Relaxed point defects in Sr4Ti3O10 (I4/mmm)

Each is one defect in a periodic cell, named by the atoms that it adds and removes. Nearby atoms may have rearranged, and its site needn't be the most stable one. Unless it was free, the lattice is the bulk crystal's, which may come from another functional.

One interstitial Na atom (NaO100Sr40Ti30, charge +1), loosely relaxed in r2SCAN:
171
Lattice="11.7141 -3.9047 0 -3.9047 -11.7141 0 1.9523 1.9523 -14.0729" pbc="T T T"
O 5.858 -11.715 -14.06
Ti 1.953 -9.76 -14.062
Ti 5.861 -9.761 -14.07
O 1.953 -7.806 -14.069
O 5.86 -7.808 -14.068
O 9.764 -7.812 -14.062
O 0.002 -5.857 -14.068
Ti 5.856 -5.855 -14.059
O 5.856 -3.906 -14.054
O 9.765 -3.907 -14.067
Ti 1.95 -1.952 -14.07
O 7.807 -1.954 -14.07
Ti 9.759 -1.951 -14.065
O 11.716 -1.957 -14.068
O 1.952 -0.003 -14.063
O 7.817 -5.857 -14.043
Ti 9.764 -5.862 -14.046
O 3.897 -1.953 -14.05
Ti 5.856 -1.957 -14.049
Sr 7.803 -11.716 -12.162
Sr 0.01 -7.807 -12.165
Sr 3.918 -7.813 -12.15
Sr 0.005 -3.911 -12.152
Sr 3.895 -11.707 -12.147
O -1.934 -9.766 -12.135
O 1.951 -9.77 -12.119
O 5.858 -9.753 -12.116
O 9.749 -9.767 -12.131
Sr 7.81 -7.805 -12.138
O 5.86 -5.859 -12.105
O 9.804 -5.857 -12.083
O 1.97 -5.845 -12.125
Sr 3.902 -3.902 -12.135
Sr 7.809 -3.913 -12.128
Sr 11.718 -3.904 -12.147
O 1.912 -1.96 -12.091
O 9.746 -1.956 -12.117
O 5.851 -1.949 -12.105
Sr 3.898 -0.008 -12.14
O 7.807 -13.622 -10.211
O 1.949 -11.715 -10.157
O 5.841 -11.705 -10.176
O 9.762 -11.716 -10.197
O 0.002 -9.758 -10.171
O 3.904 -9.762 -10.16
O 7.809 -9.766 -10.17
Ti 9.742 -9.783 -10.175
Ti -1.931 -9.743 -10.178
O 1.969 -7.82 -10.183
O 5.862 -7.808 -10.156
O 9.774 -7.817 -10.153
O 0.003 -5.904 -10.212
Ti 1.981 -5.888 -10.165
O 3.909 -5.86 -10.162
O 5.858 -3.904 -10.152
O 7.805 -1.951 -10.16
Ti 9.734 -1.923 -10.155
O 1.942 0.004 -10.157
Ti 1.96 -9.77 -10.13
Ti 5.85 -9.754 -10.132
Ti 5.868 -5.857 -10.118
O 7.821 -5.857 -10.142
Ti 9.779 -5.856 -10.085
O 1.943 -3.913 -10.145
O 9.77 -3.898 -10.143
Ti 1.938 -1.958 -10.094
O 3.894 -1.954 -10.143
Ti 5.846 -1.953 -10.114
O 11.714 -5.857 -10.031
Sr 0.001 -4.172 -8.473
Sr 11.718 -3.644 -8.474
Sr 3.905 -11.718 -8.365
Sr 7.811 -11.687 -8.38
Sr 0.001 -7.837 -8.381
Sr 3.906 -7.802 -8.366
Sr 7.811 -7.821 -8.364
Sr 3.902 -3.919 -8.362
Sr 7.809 -3.895 -8.361
Sr 3.901 0.008 -8.366
O 1.949 -9.757 -8.182
O 5.86 -9.763 -8.181
O 9.779 -9.793 -8.197
O -1.968 -9.735 -8.2
O 1.933 -5.887 -8.19
O 5.853 -5.857 -8.172
O 5.86 -1.953 -8.172
O 9.781 -1.925 -8.187
O 9.727 -5.863 -8.113
O 1.99 -1.95 -8.116
Na 0.004 -1.957 -7.046
O -0.003 -3.935 -5.953
O 11.717 -3.879 -5.957
O 0.028 -11.732 -5.88
O 3.905 -11.716 -5.886
O 7.812 -11.709 -5.896
O 0.005 -7.813 -5.895
O 3.909 -7.808 -5.884
O 7.785 -7.792 -5.875
O 3.933 -3.89 -5.87
O 7.779 -3.922 -5.872
Sr 5.848 -13.667 -5.703
Sr -1.937 -9.764 -5.709
Sr 1.949 -9.761 -5.702
Sr 5.864 -9.76 -5.701
Sr 9.75 -9.757 -5.705
Sr 1.962 -5.854 -5.702
Sr 5.83 -5.86 -5.688
Sr 5.882 -1.951 -5.688
Sr 9.504 -5.863 -5.594
Sr 2.213 -1.952 -5.596
Ti 7.812 -11.724 -3.954
Ti 0.001 -7.798 -3.953
Ti -0.002 -3.89 -3.973
Ti 11.717 -3.922 -3.984
O 0 -1.954 -4.029
O 7.812 -13.679 -3.929
Ti 0.031 -11.686 -3.907
O 1.964 -11.698 -3.893
Ti 3.914 -11.706 -3.936
O 5.86 -11.721 -3.91
O 0.003 -9.756 -3.907
O 3.906 -9.762 -3.907
O 7.808 -9.767 -3.905
O -1.95 -7.81 -3.918
O 1.953 -7.804 -3.906
Ti 3.898 -7.816 -3.933
O 5.848 -7.826 -3.889
Ti 7.779 -7.838 -3.9
O 9.754 -7.802 -3.913
O 3.91 -5.859 -3.897
O 7.766 -5.861 -3.856
O -0.001 -5.846 -3.927
O 1.957 -3.895 -3.92
Ti 3.924 -3.925 -3.894
O 5.857 -3.906 -3.867
Ti 7.79 -3.886 -3.9
O 9.757 -3.915 -3.922
O 3.95 -1.95 -3.858
O 7.805 -1.953 -3.899
O 1.96 -0.008 -3.923
O 3.911 -11.713 -1.952
O 7.816 -11.716 -1.963
O 0 -7.801 -1.961
O 0.005 -3.87 -1.975
O 11.712 -3.946 -1.987
Sr 5.863 -13.668 -1.933
O 0.004 -11.697 -1.95
Sr -1.953 -9.763 -1.94
Sr 1.962 -9.751 -1.918
Sr 5.851 -9.77 -1.914
Sr 9.768 -9.757 -1.935
O 3.911 -7.808 -1.944
O 7.804 -7.828 -1.938
Sr 1.948 -5.854 -1.924
Sr 5.857 -5.871 -1.904
Sr 9.759 -5.865 -1.92
O 3.884 -3.923 -1.937
O 7.819 -3.893 -1.942
Sr 1.956 -1.955 -1.919
Sr 5.855 -1.94 -1.909
O 7.811 -13.673 -0.026
O -1.951 -11.716 -0.019
O 1.953 -11.714 0
O 5.859 -11.716 -0.007
Ti 7.81 -11.715 -0.02
Ti 0.004 -7.81 -0.016
O 1.955 -7.809 0
O 9.763 -7.808 -0.009
O -0.001 -5.851 -0.013
O 3.902 -1.954 -0.005
Ti 0.004 -0.003 -0.026
